Relaxed crystal structures

Sr2AgZn3 (Imm2), relaxed in r2SCAN:
{"group": "Imm2", "cell": {"a": 4.527, "b": 8.612, "c": 7.863}, "sites": [["Sr", "4d", 0, 0.2531, 0], ["Ag", "2a", 0, 0, 0.334], ["Zn", "2a", 0, 0, 0.6757], ["Zn", "2b", 0, 0.5, 0.331], ["Zn", "2b", 0, 0.5, 0.6581]]}

Sr2AgSi3 (Fmmm), relaxed in r2SCAN:
{"group": "Fmmm", "cell": {"a": 8.456, "b": 14.617, "c": 9.288}, "sites": [["Sr", "8i", 0, 0, 0.2478], ["Sr", "8f", 0.25, 0.25, 0.25], ["Ag", "8h", 0, 0.3335, 0], ["Si", "8h", 0, 0.1613, 0], ["Si", "16o", 0.2431, 0.0807, 0]]}

Sr2Mg3Zn (P63/mmc), relaxed in r2SCAN:
{"group": "P6_3/mmc", "cell": {"a": 6.329, "c": 9.872}, "sites": [["Sr", "4f", "1/3", "2/3", 0.0558], ["Zn", "2a", 0, 0, 0], ["Mg", "6h", 0.8403, 0.6806, 0.25]]}

Sr2MgAl3 (P63/mmc), relaxed in r2SCAN:
{"group": "P6_3/mmc", "cell": {"a": 6.022, "c": 9.593}, "sites": [["Sr", "4f", "1/3", "2/3", 0.0686], ["Mg", "2a", 0, 0, 0], ["Al", "6h", 0.8274, 0.6548, 0.25]]}

LiSr2Mg3 (P63/mmc), relaxed in r2SCAN:
{"group": "P6_3/mmc", "cell": {"a": 6.431, "c": 10.569}, "sites": [["Sr", "4f", "1/3", "2/3", 0.0635], ["Li", "2a", 0, 0, 0], ["Mg", "6h", 0.8341, 0.6682, 0.25]]}

LiSr2Mg3 (P63/mmc), relaxed in PBE:
{"group": "P6_3/mmc", "cell": {"a": 6.434, "c": 10.507}, "sites": [["Sr", "4f", "1/3", "2/3", 0.0629], ["Li", "2a", 0, 0, 0], ["Mg", "6h", 0.8343, 0.6686, 0.25]]}

Sr2Mg3Al (P63/mmc), relaxed in r2SCAN:
{"group": "P6_3/mmc", "cell": {"a": 6.357, "c": 9.884}, "sites": [["Sr", "4f", "1/3", "2/3", 0.0542], ["Al", "2a", 0, 0, 0], ["Mg", "6h", 0.8375, 0.675, 0.25]]}

Li3Sr2Al (P63/mmc), relaxed in PBE:
{"group": "P6_3/mmc", "cell": {"a": 6.15, "c": 10.277}, "sites": [["Sr", "4f", "1/3", "2/3", 0.0535], ["Al", "2a", 0, 0, 0], ["Li", "6h", 0.8463, 0.6926, 0.25]]}

Sr2Mg3In (P63/mmc), relaxed in r2SCAN:
{"group": "P6_3/mmc", "cell": {"a": 6.4, "c": 10.085}, "sites": [["Sr", "4f", "1/3", "2/3", 0.056], ["In", "2a", 0, 0, 0], ["Mg", "6h", 0.8345, 0.669, 0.25]]}

Sr2Mg3Al (R-3m), relaxed in r2SCAN:
{"group": "R-3m", "cell": {"a": 6.249, "c": 15.469}, "sites": [["Sr", "6c", 0, 0, 0.3726], ["Al", "3a", 0, 0, 0], ["Mg", "9d", 0.5, 0, 0.5]]}

Sr2Mg3Ag (R-3m), relaxed in PBE:
{"group": "R-3m", "cell": {"a": 6.296, "c": 15.38}, "sites": [["Sr", "6c", 0, 0, 0.374], ["Ag", "3a", 0, 0, 0], ["Mg", "9d", 0.5, 0, 0.5]]}
